Relaxed point defects in ScZr5N6 (C2/m)

Each is one defect in a periodic cell, named by the atoms that it adds and removes. Nearby atoms may have rearranged, and its site needn't be the most stable one. Unless it was free, the lattice is the bulk crystal's, which may come from another functional.

O in place of one N atom (N35OSc6Zr30), relaxed in r2SCAN:
72
Lattice="0 9.6941 0 8.3975 -4.847 -0.0041 3.7308 0 -10.5563" pbc="T T T"
Zr 6.531 -1.606 -10.555
Zr 9.329 3.242 -10.55
Sc 6.531 4.845 -10.555
Sc 9.33 -0.005 -10.548
Zr 3.745 6.466 -10.543
N 7.48 0.011 -9.261
N 4.689 4.833 -9.26
N 10.301 4.859 -9.26
N 10.268 -1.604 -9.244
O 4.651 1.596 -9.239
N 10.255 1.604 -9.242
N 7.445 3.24 -9.248
N 7.458 6.45 -9.24
N 4.655 8.113 -9.245
Zr 11.135 -3.25 -7.878
Zr 8.401 -1.587 -7.924
Zr 5.631 -0.055 -7.88
Zr 8.391 1.6 -7.916
Zr 5.628 3.296 -7.881
Zr 2.809 4.843 -7.918
Zr 8.404 4.836 -7.927
Zr 5.589 6.448 -7.927
Zr 2.805 8.106 -7.915
N 9.346 -3.246 -6.596
N 6.545 -1.598 -6.587
N 3.713 0.008 -6.584
N 9.312 0 -6.58
N 6.539 1.597 -6.602
N 3.747 3.244 -6.602
N 9.344 3.248 -6.593
N 6.509 4.85 -6.581
N 3.746 6.449 -6.589
Zr 7.469 -3.23 -5.3
Zr 4.663 -1.609 -5.272
Sc 1.87 -0.003 -5.268
Sc 7.468 0.01 -5.275
Zr 4.67 1.619 -5.294
Zr 1.876 3.238 -5.271
Zr 7.466 3.227 -5.28
Sc 4.663 4.846 -5.271
Zr 1.867 6.465 -5.283
N 8.386 -1.601 -3.972
N 5.623 0.004 -3.976
N 2.792 1.601 -3.965
N 8.391 1.605 -3.957
N 5.596 3.246 -3.959
N 2.825 4.86 -3.98
N 8.417 4.851 -3.984
N 5.59 6.45 -3.97
N 2.792 8.088 -3.963
Zr 6.538 -1.606 -2.638
Zr 3.729 0.001 -2.641
Zr 0.935 1.601 -2.625
Zr 6.53 1.595 -2.625
Zr 3.728 3.254 -2.643
Zr 0.943 4.837 -2.641
Zr 6.537 4.86 -2.642
Zr 3.735 6.444 -2.636
Zr 0.941 8.106 -2.642
N 7.486 -3.25 -1.305
N 4.677 -1.599 -1.321
N 1.843 0.005 -1.288
N 7.447 0.01 -1.299
N 4.682 1.603 -1.308
N 1.881 3.248 -1.304
N 7.48 3.247 -1.317
N 4.647 4.849 -1.303
N 1.878 6.451 -1.319
Zr 8.371 -1.569 -0.053
Zr 5.61 -3.227 -0.005
Zr 2.856 1.617 -0.048
Sc 8.379 4.811 -0.035

One N vacancy (N35Sc6Zr30), relaxed in r2SCAN:
71
Lattice="0 9.6941 0 8.3975 -4.847 -0.0041 3.7308 0 -10.5563" pbc="T T T"
Zr 3.734 3.219 -10.551
Sc 6.534 4.847 -10.555
Zr 3.734 6.475 -10.551
Sc 3.728 0 -10.523
Zr 9.339 3.243 -10.545
Zr 9.339 6.451 -10.545
N 10.252 -1.592 -9.253
N 7.485 0 -9.251
N 4.661 1.609 -9.254
N 10.252 1.592 -9.253
N 4.686 4.847 -9.261
N 10.281 4.847 -9.263
N 4.661 8.085 -9.254
N 7.449 3.243 -9.241
N 7.449 6.451 -9.241
Zr 11.172 -3.206 -7.954
Zr 11.172 3.206 -7.954
Zr 8.395 -1.609 -7.916
Zr 5.62 0 -7.937
Zr 8.395 1.609 -7.916
Zr 5.586 3.236 -7.911
Zr 2.812 4.847 -7.913
Zr 8.417 4.847 -7.919
Zr 5.586 6.458 -7.911
N 9.333 -3.246 -6.593
N 6.549 -1.603 -6.597
N 9.309 0 -6.585
N 6.549 1.603 -6.597
N 9.333 3.246 -6.593
N 3.744 3.254 -6.59
N 6.515 4.847 -6.584
N 3.744 6.44 -6.59
Zr 7.466 -3.218 -5.291
Sc 7.448 0 -5.286
Zr 1.878 3.217 -5.286
Zr 7.466 3.218 -5.291
Sc 4.653 4.847 -5.288
Zr 1.878 6.477 -5.286
Zr 4.684 1.656 -5.238
Sc 10.206 4.847 -5.238
Zr 4.684 8.038 -5.238
N 8.391 -1.604 -3.964
N 5.627 0 -3.982
N 2.779 1.606 -3.96
N 8.391 1.604 -3.964
N 5.6 3.257 -3.962
N 2.815 4.847 -3.968
N 8.407 4.847 -3.978
N 5.6 6.437 -3.962
N 2.779 8.088 -3.96
Zr 6.517 -1.582 -2.653
Zr 3.736 0 -2.675
Zr 6.517 1.582 -2.653
Zr 9.326 0 -2.65
Zr 0.948 1.602 -2.633
Zr 3.728 3.234 -2.644
Zr 6.531 4.847 -2.639
Zr 3.728 6.46 -2.644
Zr 0.948 8.092 -2.633
N 7.474 -3.248 -1.327
N 4.673 -1.601 -1.313
N 1.846 0 -1.3
N 7.453 0 -1.299
N 4.673 1.601 -1.313
N 7.474 3.248 -1.327
N 1.875 3.256 -1.315
N 4.643 4.847 -1.316
N 1.875 6.438 -1.315
Sc 5.601 0 -0.009
Zr 2.79 1.615 -0.003
Zr 2.79 8.079 -0.003
